Relaxed structures from a DFT study of Mn on Ir's site at the intrinsic stacking fault on (111) in Ir (Fm-3m)

They can include metastable forms and reference structures, such as a clean host or a free molecule. Learned potentials proposed many of the starting structures, and made any amorphous part.

A guest at one site (Ir131Mn, net moment 2.8 μB), relaxed in r2SCAN:
132
Lattice="8.1569 -4.7094 0 0 9.4187 0 0 0 24.4309" pbc="T T T"
Ir 0.006 0.004 0.003
Ir 2.719 0.004 0
Ir 5.432 0.004 0.003
Ir 1.363 2.353 0
Ir 4.075 2.353 0
Ir 2.719 4.702 0.003
Ir 5.438 -3.14 2.215
Ir 1.366 -0.774 2.215
Ir 4.072 -0.774 2.215
Ir 6.797 -0.785 2.215
Ir 0.013 1.57 2.215
Mn 2.719 1.57 2.215
Ir 5.425 1.57 2.215
Ir 1.366 3.913 2.215
Ir 4.072 3.913 2.215
Ir 6.797 3.924 2.215
Ir 0 6.279 2.215
Ir 2.719 6.279 2.215
Ir 2.719 -1.563 4.427
Ir 5.44 -1.568 4.433
Ir 1.363 0.787 4.431
Ir 4.075 0.787 4.431
Ir 6.797 0.782 4.433
Ir 0.006 3.136 4.427
Ir 2.719 3.136 4.431
Ir 5.432 3.136 4.427
Ir 8.154 3.141 4.433
Ir 1.362 5.496 4.433
Ir 4.076 5.496 4.433
Ir 6.798 5.491 4.433
Ir 4.08 -2.351 6.656
Ir 6.8 -2.358 6.656
Ir 2.719 0.001 6.657
Ir 5.441 -0.002 6.664
Ir 1.361 2.354 6.657
Ir 4.077 2.354 6.657
Ir 6.795 2.352 6.656
Ir 0.004 4.708 6.656
Ir 2.719 4.713 6.664
Ir 5.434 4.708 6.656
Ir 8.154 4.708 6.664
Ir 1.358 7.068 6.656
Ir 5.438 -3.14 8.873
Ir 1.36 -0.785 8.875
Ir 4.078 -0.785 8.875
Ir 6.795 -0.784 8.868
Ir 0 1.571 8.875
Ir 2.719 1.57 8.869
Ir 5.438 1.571 8.875
Ir 1.359 3.924 8.875
Ir 4.079 3.924 8.875
Ir 6.8 3.926 8.868
Ir 0 6.279 8.873
Ir 2.719 6.277 8.868
Ir 6.797 -3.925 11.087
Ir 2.719 -1.57 11.086
Ir 5.438 -1.57 11.087
Ir 1.36 0.785 11.087
Ir 4.078 0.785 11.087
Ir 6.798 0.785 11.087
Ir 0 3.139 11.086
Ir 2.719 3.139 11.087
Ir 5.438 3.139 11.086
Ir 1.359 5.495 11.087
Ir 4.079 5.495 11.087
Ir 0 7.849 11.087
Ir 5.438 -3.14 13.332
Ir 1.359 -0.785 13.334
Ir 4.079 -0.785 13.334
Ir 6.797 -0.785 13.334
Ir 0 1.569 13.334
Ir 2.719 1.57 13.333
Ir 5.438 1.569 13.334
Ir 1.36 3.925 13.334
Ir 4.078 3.925 13.334
Ir 6.798 3.925 13.334
Ir 0 6.279 13.332
Ir 2.719 6.279 13.334
Ir 6.797 -3.925 15.549
Ir 2.719 -1.571 15.548
Ir 5.439 -1.57 15.549
Ir 1.36 0.785 15.545
Ir 4.078 0.785 15.545
Ir 6.798 0.784 15.549
Ir -0.001 3.14 15.548
Ir 2.719 3.139 15.545
Ir 5.439 3.14 15.548
Ir 1.36 5.495 15.549
Ir 4.078 5.495 15.549
Ir -0.001 7.849 15.549
Ir 4.078 -2.355 17.763
Ir 6.797 -2.354 17.763
Ir 0 0 17.764
Ir 2.719 0 17.763
Ir 5.438 0 17.764
Ir 1.36 2.355 17.763
Ir 4.078 2.355 17.763
Ir 6.797 2.355 17.763
Ir 0 4.709 17.763
Ir 2.719 4.709 17.764
Ir 5.438 4.709 17.763
Ir 1.36 7.064 17.763
Ir 5.438 -3.14 19.987
Ir 1.359 -0.785 19.985
Ir 4.079 -0.785 19.985
Ir 6.799 -0.786 19.993
Ir 0 1.569 19.985
Ir 2.719 1.57 19.991
Ir 5.438 1.569 19.985
Ir 1.36 3.925 19.985
Ir 4.078 3.925 19.985
Ir 6.795 3.923 19.993
Ir 0 6.279 19.987
Ir 2.719 6.282 19.993
Ir 6.8 -3.922 22.209
Ir 5.434 -1.569 22.209
Ir 8.153 -1.568 22.2
Ir 1.361 0.786 22.209
Ir 4.076 0.786 22.209
Ir 6.794 0.788 22.209
Ir 2.719 3.137 22.209
Ir 5.441 3.142 22.2
Ir 1.358 5.49 22.209
Ir 4.08 5.49 22.209
Ir 2.719 7.845 22.2
Ir 0.004 7.85 22.209
Ir 6.798 -2.351 24.428
Ir 8.154 -0.002 24.428
Ir 6.797 2.358 24.428
Ir 5.44 4.707 24.428
Ir 1.363 7.063 24.428
Ir 4.075 7.063 24.428

A guest at one site (Ir131Mn, net moment 3 μB), relaxed in r2SCAN:
132
Lattice="8.1569 -4.7094 0 0 9.4187 0 0 0 24.4309" pbc="T T T"
Ir 5.437 -3.139 2.216
Ir 1.359 -0.785 2.216
Ir 4.08 -0.786 2.217
Ir 6.796 -0.785 2.216
Ir 0 1.57 2.216
Ir 2.719 1.57 2.216
Ir 5.438 1.571 2.216
Ir 1.359 3.927 2.217
Ir 4.079 3.924 2.216
Ir 6.796 3.923 2.217
Ir 0 6.278 2.216
Ir 2.719 6.278 2.216
Ir 6.798 -3.925 4.434
Ir 2.719 -1.569 4.434
Ir 5.44 -1.571 4.443
Ir 1.359 0.785 4.441
Ir 4.078 0.784 4.434
Ir 6.797 0.785 4.436
Ir 0.001 3.139 4.434
Ir 2.718 3.139 4.434
Ir 5.435 3.138 4.443
Ir 1.359 5.497 4.443
Ir 4.078 5.494 4.436
Ir 0 7.85 4.434
Ir 6.79 -2.351 6.652
Ir 0.001 0.001 6.664
Ir 2.718 0.001 6.664
Ir 5.436 0.002 6.663
Ir 8.156 -0.003 6.663
Ir 1.359 2.353 6.664
Ir 4.085 2.359 6.652
Ir 6.8 2.355 6.663
Ir 2.72 4.707 6.663
Ir 5.44 4.712 6.663
Ir 1.359 7.056 6.652
Ir 4.075 7.064 6.663
Ir 5.441 -3.137 8.879
Ir 1.359 -0.78 8.883
Ir 4.068 -0.779 8.883
Ir 6.796 -0.789 8.879
Ir 0.004 1.567 8.883
Ir 2.715 1.567 8.883
Ir 5.435 1.572 8.879
Ir 1.359 3.913 8.883
Ir 4.079 3.921 8.879
Ir 6.808 3.93 8.883
Ir 0.004 6.28 8.879
Ir 2.715 6.28 8.879
Ir 6.805 -3.929 11.089
Ir 2.719 -1.561 11.089
Ir 5.436 -1.569 11.09
Mn 1.359 0.785 11.109
Ir 4.071 0.78 11.089
Ir 6.797 0.785 11.089
Ir 0.008 3.135 11.089
Ir 2.711 3.135 11.089
Ir 5.44 3.141 11.09
Ir 1.359 5.492 11.09
Ir 4.078 5.494 11.089
Ir 0 7.858 11.089
Ir 5.44 -3.14 13.331
Ir 8.152 -3.137 13.319
Ir 4.073 -0.782 13.327
Ir 6.799 -0.786 13.331
Ir 2.724 1.573 13.319
Ir 5.436 1.569 13.331
Ir 1.359 3.918 13.327
Ir 4.077 3.923 13.331
Ir 6.803 3.928 13.327
Ir 0 6.281 13.331
Ir 2.719 6.281 13.331
Ir 1.359 8.628 13.319
Ir 2.72 -1.568 15.545
Ir 5.439 -1.57 15.545
Ir 1.359 0.785 15.526
Ir 4.078 0.783 15.545
Ir 6.797 0.785 15.544
Ir 0.002 3.14 15.545
Ir 2.717 3.14 15.545
Ir 5.437 3.139 15.545
Ir 8.155 3.141 15.545
Ir 1.359 5.495 15.545
Ir 4.078 5.494 15.544
Ir 6.798 5.492 15.545
Ir 4.078 -2.354 17.759
Ir 6.798 -2.355 17.762
Ir 0.002 0.001 17.758
Ir 2.717 0.001 17.758
Ir 5.437 0 17.759
Ir 1.359 2.353 17.758
Ir 4.078 2.355 17.762
Ir 6.798 2.355 17.759
Ir 0 4.709 17.759
Ir 2.719 4.709 17.759
Ir 5.438 4.709 17.759
Ir 1.359 7.064 17.762
Ir 5.438 -3.139 19.984
Ir 1.359 -0.784 19.986
Ir 4.078 -0.785 19.984
Ir 6.797 -0.785 19.984
Ir 0 1.57 19.986
Ir 2.718 1.57 19.986
Ir 5.438 1.57 19.984
Ir 1.359 3.924 19.984
Ir 4.079 3.925 19.984
Ir 6.798 3.925 19.984
Ir 0 6.279 19.984
Ir 2.719 6.279 19.984
Ir 6.797 -3.925 22.205
Ir 2.719 -1.57 22.205
Ir 5.437 -1.569 22.206
Ir 1.359 0.785 22.205
Ir 4.079 0.785 22.205
Ir 6.797 0.785 22.204
Ir 0 3.14 22.205
Ir 2.719 3.14 22.205
Ir 5.439 3.14 22.206
Ir 1.359 5.493 22.206
Ir 4.078 5.494 22.204
Ir 0 7.849 22.205
Ir 4.078 -2.355 24.427
Ir 6.797 -2.355 24.427
Ir 0.001 0.001 24.424
Ir 2.718 0.001 24.424
Ir 5.438 0 24.427
Ir 1.359 2.354 24.424
Ir 4.078 2.355 24.427
Ir 6.797 2.355 24.427
Ir 0 4.709 24.427
Ir 2.719 4.709 24.427
Ir 5.438 4.709 24.427
Ir 1.359 7.064 24.427

A guest at one site (Ir131Mn, net moment 2.7 μB), relaxed in r2SCAN:
132
Lattice="8.1569 -4.7094 0 0 9.4187 0 0 0 24.4309" pbc="T T T"
Ir 5.438 -3.14 2.217
Ir 1.359 -0.785 2.214
Ir 4.079 -0.785 2.214
Ir 6.8 -0.787 2.222
Ir -0.001 1.569 2.214
Ir 2.719 1.57 2.219
Ir 5.438 1.569 2.214
Ir 1.36 3.925 2.214
Ir 4.078 3.925 2.214
Ir 6.795 3.923 2.222
Ir 0 6.279 2.217
Ir 2.719 6.282 2.222
Ir 6.8 -3.922 4.438
Ir 5.435 -1.569 4.438
Ir 8.154 -1.568 4.431
Ir 1.361 0.786 4.437
Ir 4.076 0.786 4.437
Ir 6.795 0.787 4.438
Ir 2.719 3.137 4.437
Ir 5.441 3.141 4.431
Ir 1.359 5.491 4.438
Ir 4.079 5.491 4.438
Ir 2.719 7.846 4.431
Ir 0.003 7.85 4.438
Ir 6.797 -2.352 6.662
Ir 0.006 0.004 6.667
Ir 2.719 0.001 6.662
Ir 5.432 0.004 6.667
Ir 8.154 -0.001 6.662
Ir 1.361 2.354 6.662
Ir 4.077 2.354 6.662
Ir 6.797 2.358 6.662
Ir 2.719 4.702 6.667
Ir 5.44 4.708 6.662
Ir 1.362 7.063 6.662
Ir 4.076 7.063 6.662
Ir 5.438 -3.14 8.874
Ir 1.368 -0.772 8.876
Ir 4.069 -0.772 8.876
Ir 6.798 -0.785 8.876
Ir 0.016 1.571 8.876
Mn 2.719 1.57 8.882
Ir 5.422 1.571 8.876
Ir 1.367 3.91 8.876
Ir 4.071 3.91 8.876
Ir 6.797 3.924 8.876
Ir 0 6.279 8.874
Ir 2.719 6.279 8.876
Ir 2.719 -1.564 11.081
Ir 5.439 -1.568 11.086
Ir 1.364 0.787 11.08
Ir 4.074 0.787 11.08
Ir 6.797 0.783 11.086
Ir 0.005 3.137 11.081
Ir 2.719 3.134 11.08
Ir 5.433 3.137 11.081
Ir 8.156 3.141 11.086
Ir 1.361 5.494 11.086
Ir 4.077 5.494 11.086
Ir 6.798 5.493 11.086
Ir 5.438 -3.14 13.332
Ir 8.155 -3.139 13.331
Ir 4.078 -0.787 13.331
Ir 6.796 -0.784 13.333
Ir 2.719 1.57 13.316
Ir 5.439 1.571 13.331
Ir 1.358 3.925 13.331
Ir 4.08 3.925 13.331
Ir 6.799 3.925 13.333
Ir 0 6.279 13.332
Ir 2.719 6.278 13.333
Ir 1.359 8.632 13.331
Ir 6.798 -3.924 15.545
Ir 2.719 -1.57 15.548
Ir 5.437 -1.57 15.545
Ir 1.361 0.786 15.544
Ir 4.077 0.786 15.544
Ir 6.797 0.786 15.545
Ir 0 3.14 15.548
Ir 2.719 3.138 15.544
Ir 5.438 3.14 15.548
Ir 1.359 5.493 15.545
Ir 4.079 5.493 15.545
Ir 0.001 7.849 15.545
Ir 4.078 -2.354 17.761
Ir 6.799 -2.355 17.761
Ir 0 0 17.76
Ir 2.719 0.001 17.761
Ir 5.438 0 17.76
Ir 1.36 2.354 17.761
Ir 4.077 2.354 17.761
Ir 6.796 2.355 17.761
Ir 0.001 4.708 17.761
Ir 2.719 4.709 17.76
Ir 5.437 4.708 17.761
Ir 1.36 7.065 17.761
Ir 5.438 -3.14 19.985
Ir 1.359 -0.786 19.985
Ir 4.078 -0.786 19.985
Ir 6.797 -0.784 19.987
Ir -0.001 1.57 19.985
Ir 2.719 1.57 19.987
Ir 5.438 1.57 19.985
Ir 1.359 3.925 19.985
Ir 4.079 3.925 19.985
Ir 6.798 3.925 19.987
Ir 0 6.279 19.985
Ir 2.719 6.278 19.987
Ir 6.798 -3.924 22.207
Ir 2.719 -1.57 22.207
Ir 5.438 -1.57 22.207
Ir 1.36 0.785 22.204
Ir 4.078 0.785 22.204
Ir 6.797 0.785 22.207
Ir 0 3.14 22.207
Ir 2.719 3.139 22.204
Ir 5.438 3.14 22.207
Ir 1.36 5.494 22.207
Ir 4.078 5.494 22.207
Ir 0 7.849 22.207
Ir 4.078 -2.355 24.427
Ir 6.797 -2.354 24.427
Ir 0 0 24.427
Ir 2.719 0 24.427
Ir 5.438 0 24.427
Ir 1.36 2.354 24.427
Ir 4.078 2.354 24.427
Ir 6.798 2.355 24.427
Ir 0 4.709 24.427
Ir 2.719 4.71 24.427
Ir 5.438 4.709 24.427
Ir 1.36 7.064 24.427

A guest at one site (Ir131Mn, net moment 2.6 μB), relaxed in r2SCAN:
132
Lattice="8.1569 -4.7094 0 0 9.4187 0 0 0 24.4309" pbc="T T T"
Ir 4.081 -2.356 0.001
Ir 0 0 -0.001
Ir 4.076 2.353 0.001
Ir 0 4.712 0.001
Ir 5.435 -3.138 2.21
Ir 1.358 -0.784 2.217
Ir 4.076 -0.782 2.218
Ir 6.796 -0.789 2.218
Ir 0 1.568 2.217
Ir 2.722 1.571 2.21
Ir 5.442 1.57 2.218
Ir 1.361 3.921 2.218
Ir 4.081 3.928 2.218
Ir 6.799 3.926 2.217
Ir 0 6.276 2.21
Ir 2.715 6.28 2.218
Ir 6.801 -3.926 4.439
Ir 2.714 -1.567 4.442
Ir 5.435 -1.572 4.437
Ir 1.356 0.783 4.439
Ir 4.078 0.788 4.437
Ir 6.801 0.784 4.437
Ir 0 3.134 4.442
Ir 2.722 3.137 4.437
Ir 5.443 3.143 4.442
Ir 1.356 5.493 4.437
Ir 4.079 5.498 4.437
Ir 0 7.853 4.439
Ir 4.078 -2.354 6.659
Ir 6.803 -2.366 6.659
Mn 0 0 6.655
Ir 2.706 0 6.659
Ir 5.438 0 6.659
Ir 1.354 2.343 6.659
Ir 4.079 2.355 6.659
Ir 6.804 2.365 6.659
Ir 0 4.709 6.659
Ir 2.719 4.709 6.659
Ir 5.451 4.71 6.659
Ir 1.353 7.075 6.659
Ir 5.443 -3.142 8.865
Ir 1.353 -0.781 8.869
Ir 4.077 -0.788 8.872
Ir 6.801 -0.784 8.872
Ir 0 1.562 8.869
Ir 2.714 1.567 8.865
Ir 5.436 1.573 8.872
Ir 1.356 3.925 8.872
Ir 4.08 3.921 8.872
Ir 6.804 3.928 8.869
Ir 0 6.285 8.865
Ir 2.721 6.282 8.872
Ir 6.796 -3.924 11.089
Ir 2.72 -1.57 11.093
Ir 5.441 -1.57 11.084
Ir 1.36 0.785 11.089
Ir 4.077 0.783 11.084
Ir 6.796 0.787 11.084
Ir 0 3.141 11.093
Ir 2.716 3.139 11.084
Ir 5.437 3.139 11.093
Ir 1.36 5.497 11.084
Ir 4.08 5.492 11.084
Ir 0 7.848 11.089
Ir 5.436 -3.139 13.335
Ir 1.361 -0.786 13.333
Ir 4.077 -0.785 13.331
Ir 6.798 -0.786 13.331
Ir 0 1.572 13.333
Ir 2.721 1.571 13.335
Ir 5.439 1.571 13.331
Ir 1.359 3.923 13.331
Ir 4.08 3.924 13.331
Ir 6.796 3.924 13.333
Ir 0 6.277 13.335
Ir 2.718 6.281 13.331
Ir 6.798 -3.925 15.546
Ir 2.72 -1.57 15.548
Ir 5.439 -1.57 15.546
Ir 1.359 0.785 15.546
Ir 4.078 0.784 15.546
Ir 6.797 0.786 15.546
Ir 0 3.14 15.548
Ir 2.718 3.14 15.546
Ir 5.437 3.139 15.548
Ir 1.36 5.495 15.546
Ir 4.079 5.493 15.546
Ir 0 7.85 15.546
Ir 4.078 -2.354 17.763
Ir 6.797 -2.355 17.762
Ir 0 0 17.762
Ir 2.719 0 17.762
Ir 5.438 0 17.761
Ir 1.36 2.355 17.762
Ir 4.079 2.355 17.763
Ir 6.798 2.355 17.762
Ir 0 4.709 17.763
Ir 2.719 4.709 17.761
Ir 5.438 4.71 17.762
Ir 1.359 7.064 17.762
Ir 5.438 -3.139 19.987
Ir 1.359 -0.785 19.984
Ir 4.079 -0.785 19.987
Ir 6.797 -0.785 19.987
Ir 0 1.569 19.984
Ir 2.719 1.57 19.987
Ir 5.438 1.57 19.987
Ir 1.36 3.925 19.987
Ir 4.078 3.924 19.987
Ir 6.798 3.925 19.984
Ir 0 6.279 19.987
Ir 2.719 6.279 19.987
Ir 6.798 -3.925 22.207
Ir 2.719 -1.57 22.207
Ir 5.437 -1.57 22.207
Ir 1.359 0.784 22.207
Ir 4.079 0.785 22.207
Ir 6.798 0.784 22.207
Ir 0 3.14 22.207
Ir 2.72 3.14 22.207
Ir 5.438 3.139 22.207
Ir 1.359 5.494 22.207
Ir 4.078 5.495 22.207
Ir 0 7.85 22.207
Ir 6.798 -2.354 24.425
Ir 2.719 -0.001 24.425
Ir 5.438 0 24.427
Ir 1.359 2.355 24.425
Ir 6.797 2.355 24.425
Ir 2.719 4.709 24.427
Ir 5.438 4.709 24.425
Ir 1.36 7.064 24.425

A guest at one site (Ir131Mn, net moment 2.7 μB), relaxed in r2SCAN:
132
Lattice="8.1569 -4.7094 0 0 9.4187 0 0 0 24.4309" pbc="T T T"
Ir 5.444 -3.143 2.207
Ir 1.355 -0.782 2.211
Ir 4.078 -0.789 2.213
Ir 6.801 -0.784 2.213
Ir 0 1.565 2.211
Ir 2.713 1.566 2.207
Ir 5.435 1.572 2.213
Ir 1.356 3.926 2.213
Ir 4.079 3.921 2.213
Ir 6.802 3.927 2.211
Ir 0 6.286 2.207
Ir 2.722 6.282 2.213
Ir 6.799 -3.925 4.433
Ir 2.723 -1.572 4.44
Ir 5.442 -1.571 4.432
Ir 1.358 0.784 4.433
Ir 4.076 0.782 4.432
Ir 6.796 0.789 4.432
Ir 0 3.144 4.44
Ir 2.715 3.139 4.432
Ir 5.434 3.137 4.44
Ir 1.361 5.498 4.432
Ir 4.081 5.491 4.432
Ir 0 7.851 4.433
Ir 4.076 -2.353 6.652
Ir 6.797 -2.355 6.66
Ir 0 0 6.654
Ir 2.719 0 6.66
Ir 5.438 0 6.658
Ir 1.36 2.355 6.66
Ir 4.081 2.356 6.652
Ir 6.798 2.354 6.66
Ir 0 4.706 6.652
Ir 2.719 4.709 6.658
Ir 5.438 4.71 6.66
Ir 1.359 7.064 6.66
Ir 5.437 -3.139 8.872
Ir 1.359 -0.785 8.873
Ir 4.079 -0.785 8.873
Ir 6.798 -0.784 8.873
Ir 0 1.569 8.873
Ir 2.72 1.57 8.872
Ir 5.437 1.57 8.873
Ir 1.359 3.925 8.873
Ir 4.078 3.924 8.873
Ir 6.798 3.925 8.873
Ir 0 6.278 8.872
Ir 2.72 6.279 8.873
Ir 6.798 -3.925 11.089
Ir 2.718 -1.569 11.086
Ir 5.438 -1.57 11.087
Ir 1.359 0.785 11.089
Ir 4.078 0.785 11.087
Ir 6.797 0.785 11.087
Ir 0 3.139 11.086
Ir 2.719 3.14 11.087
Ir 5.439 3.14 11.086
Ir 1.36 5.494 11.087
Ir 4.078 5.494 11.087
Ir 0 7.849 11.089
Ir 5.439 -3.14 13.335
Ir 1.359 -0.785 13.332
Ir 4.078 -0.785 13.335
Ir 6.797 -0.785 13.335
Ir 0 1.57 13.332
Ir 2.718 1.569 13.335
Ir 5.438 1.57 13.335
Ir 1.36 3.924 13.335
Ir 4.078 3.925 13.335
Ir 6.798 3.925 13.332
Ir 0 6.28 13.335
Ir 2.719 6.279 13.335
Ir 6.798 -3.925 15.548
Ir 2.72 -1.57 15.549
Ir 5.437 -1.57 15.548
Ir 1.359 0.785 15.548
Ir 4.079 0.785 15.548
Ir 6.798 0.784 15.548
Ir 0 3.141 15.549
Ir 2.72 3.14 15.548
Ir 5.437 3.139 15.549
Ir 1.359 5.494 15.548
Ir 4.078 5.495 15.548
Ir 0 7.85 15.548
Ir 4.081 -2.356 17.769
Ir 6.798 -2.354 17.761
Ir 0 0 17.767
Ir 2.719 0 17.761
Ir 5.438 0 17.763
Ir 1.359 2.355 17.761
Ir 4.076 2.353 17.769
Ir 6.797 2.355 17.761
Ir 0 4.713 17.769
Ir 2.719 4.709 17.763
Ir 5.438 4.709 17.761
Ir 1.36 7.064 17.761
Ir 5.434 -3.137 19.981
Ir 1.358 -0.784 19.988
Ir 4.076 -0.782 19.989
Ir 6.796 -0.789 19.989
Ir 0 1.568 19.988
Ir 2.723 1.572 19.981
Ir 5.442 1.571 19.989
Ir 1.361 3.921 19.989
Ir 4.081 3.928 19.989
Ir 6.799 3.925 19.988
Ir 0 6.275 19.981
Ir 2.715 6.28 19.989
Ir 6.802 -3.927 22.21
Ir 2.713 -1.566 22.214
Ir 5.435 -1.572 22.208
Ir 1.355 0.782 22.21
Ir 4.078 0.789 22.208
Ir 6.801 0.784 22.208
Ir 0 3.133 22.214
Ir 2.722 3.137 22.208
Ir 5.444 3.143 22.214
Ir 1.356 5.493 22.208
Ir 4.079 5.498 22.208
Ir 0 7.854 22.21
Ir 4.078 -2.355 24.426
Ir 6.804 -2.366 24.426
Mn 0 0 24.426
Ir 2.706 0 24.426
Ir 5.438 0 24.426
Ir 1.353 2.344 24.426
Ir 4.078 2.355 24.426
Ir 6.804 2.366 24.426
Ir 0 4.709 24.426
Ir 2.719 4.709 24.426
Ir 5.451 4.709 24.426
Ir 1.353 7.075 24.426
